Relaxed structures: GeSbTe

Sheets with different numbers of (001) layers were taken from layered GeSbTe, stacked as in the bulk. Indices refer to the conventional cell of the ordered crystal (Pnna). Each sheet stands free in vacuum, and its atoms and in-plane lattice relaxed.

GeSbTe (Pnna), relaxed in r2SCAN+D3(BJ) (our DFT code):
{"group": "Pnna", "cell": {"a": 5.556, "b": 11.083, "c": 12.663}, "sites": [["Ge", "4c", 0.25, 0, 0.239], ["Ge", "4d", 0.2074, 0.25, 0.75], ["Sb", "8e", 0.0695, 0.5923, 0.8748], ["Te", "8e", 0.0679, 0.653, 0.3921]]}

GeSbTe (Pnna), relaxed in rVV10 (our DFT code):
{"group": "Pnna", "cell": {"a": 5.698, "b": 11.347, "c": 12.465}, "sites": [["Ge", "4c", 0.25, 0, 0.2374], ["Ge", "4d", 0.2052, 0.25, 0.75], ["Sb", "8e", 0.0697, 0.5919, 0.8786], ["Te", "8e", 0.0724, 0.6551, 0.3984]]}

GeSbTe (Pnna), relaxed in rev-vdW-DF2 (CP2K):
{"group": "Pnna", "cell": {"a": 5.669, "b": 11.285, "c": 12.53}, "sites": [["Ge", "4c", 0.25, 0, 0.2379], ["Ge", "4d", 0.2057, 0.25, 0.75], ["Sb", "8e", 0.0684, 0.5924, 0.8788], ["Te", "8e", 0.0726, 0.6552, 0.3977]]}

A sheet of GeSbTe (Pnna), 1 layer, relaxed in r2SCAN+D3(BJ) (our DFT code):
12
Lattice="11.1338 0 0 0 5.4788 0 0 0 16.7003" pbc="T T F"
Te 9.418 0.348 6.52
Te 1.716 2.391 6.52
Sb 6.584 3.102 6.798
Sb 4.549 5.116 6.798
Ge 0 1.37 8.145
Ge 2.783 3.881 8.35
Ge 8.35 4.337 8.35
Ge 5.567 1.37 8.556
Sb 10.116 3.102 9.902
Sb 1.017 5.116 9.902
Te 7.283 0.348 10.18
Te 3.851 2.391 10.18

A sheet of GeSbTe (Pnna), 1 layer, relaxed in rVV10 (our DFT code):
12
Lattice="11.3525 0 0 0 5.5423 0 0 0 16.7003" pbc="T T F"
Te 9.586 0.367 6.478
Te 1.767 2.404 6.478
Sb 6.715 3.13 6.758
Sb 4.637 5.183 6.758
Ge 0 1.386 8.131
Ge 2.838 3.932 8.35
Ge 8.514 4.381 8.35
Ge 5.676 1.386 8.569
Sb 10.314 3.13 9.942
Sb 1.039 5.183 9.942
Te 7.443 0.367 10.222
Te 3.909 2.404 10.222

A sheet of GeSbTe (Pnna), 1 layer, relaxed in rev-vdW-DF2 (CP2K):
12
Lattice="11.2903 0 0 0 5.5276 0 0 0 16.7003" pbc="T T F"
Te 9.542 0.366 6.487
Te 1.749 2.398 6.487
Sb 6.688 3.119 6.738
Sb 4.602 5.173 6.738
Ge 0 1.382 8.154
Ge 2.823 3.927 8.35
Ge 8.468 4.364 8.35
Ge 5.645 1.382 8.546
Sb 10.248 3.119 9.962
Sb 1.043 5.173 9.962
Te 7.394 0.366 10.213
Te 3.896 2.398 10.213

A sheet of GeSbTe (Pnna), 2 layers, relaxed in r2SCAN+D3(BJ) (our DFT code):
24
Lattice="11.0935 -0.0336 0 -0.0173 5.5215 0 0 0 22.937" pbc="T T F"
Te 9.398 0.321 6.466
Te 1.687 2.407 6.466
Sb 6.55 3.116 6.71
Sb 4.518 5.133 6.71
Ge -0.004 1.38 8.115
Ge 2.769 3.903 8.282
Ge 8.298 4.345 8.282
Ge 5.542 1.364 8.452
Sb 10.058 3.103 9.85
Sb 1.01 5.146 9.85
Te 7.256 0.352 10.092
Te 3.829 2.375 10.092
Te 7.247 3.113 12.845
Te 3.821 5.136 12.845
Sb 10.066 0.342 13.087
Sb 1.018 2.385 13.087
Ge 5.534 4.124 14.485
Ge 2.778 1.142 14.655
Ge 8.307 1.585 14.655
Ge -0.013 4.141 14.822
Sb 6.559 0.355 16.227
Sb 4.526 2.372 16.227
Te 9.389 3.081 16.471
Te 1.678 5.167 16.471

A sheet of GeSbTe (Pnna), 2 layers, relaxed in rVV10 (our DFT code):
24
Lattice="11.3082 -0.0537 0 -0.0272 5.6324 0 0 0 22.937" pbc="T T F"
Te 9.546 0.34 6.466
Te 1.749 2.423 6.466
Sb 6.666 3.164 6.709
Sb 4.601 5.231 6.709
Ge -0.007 1.408 8.14
Ge 2.824 3.973 8.321
Ge 8.443 4.422 8.321
Ge 5.647 1.381 8.502
Sb 10.245 3.145 9.916
Sb 1.022 5.25 9.916
Te 7.411 0.367 10.18
Te 3.883 2.396 10.18
Te 7.398 3.183 12.757
Te 3.87 5.212 12.757
Sb 10.259 0.328 13.021
Sb 1.036 2.434 13.021
Ge 5.634 4.197 14.435
Ge 2.838 1.157 14.616
Ge 8.457 1.605 14.616
Ge -0.02 4.224 14.797
Sb 6.68 0.348 16.228
Sb 4.614 2.415 16.228
Te 9.532 3.156 16.471
Te 1.735 5.239 16.471

A sheet of GeSbTe (Pnna), 2 layers, relaxed in rev-vdW-DF2 (CP2K):
24
Lattice="11.2611 -0.0516 0 -0.0262 5.6042 0 0 0 22.937" pbc="T T F"
Te 9.524 0.327 6.457
Te 1.724 2.424 6.457
Sb 6.648 3.145 6.686
Sb 4.574 5.209 6.686
Ge -0.007 1.401 8.146
Ge 2.81 3.959 8.313
Ge 8.412 4.396 8.313
Ge 5.624 1.375 8.48
Sb 10.196 3.124 9.924
Sb 1.026 5.231 9.924
Te 7.383 0.373 10.163
Te 3.865 2.378 10.163
Te 7.37 3.175 12.774
Te 3.852 5.18 12.774
Sb 10.209 0.322 13.013
Sb 1.039 2.429 13.013
Ge 5.611 4.177 14.457
Ge 2.823 1.156 14.624
Ge 8.425 1.594 14.624
Ge -0.02 4.203 14.791
Sb 6.661 0.343 16.251
Sb 4.587 2.407 16.251
Te 9.511 3.129 16.48
Te 1.711 5.226 16.48
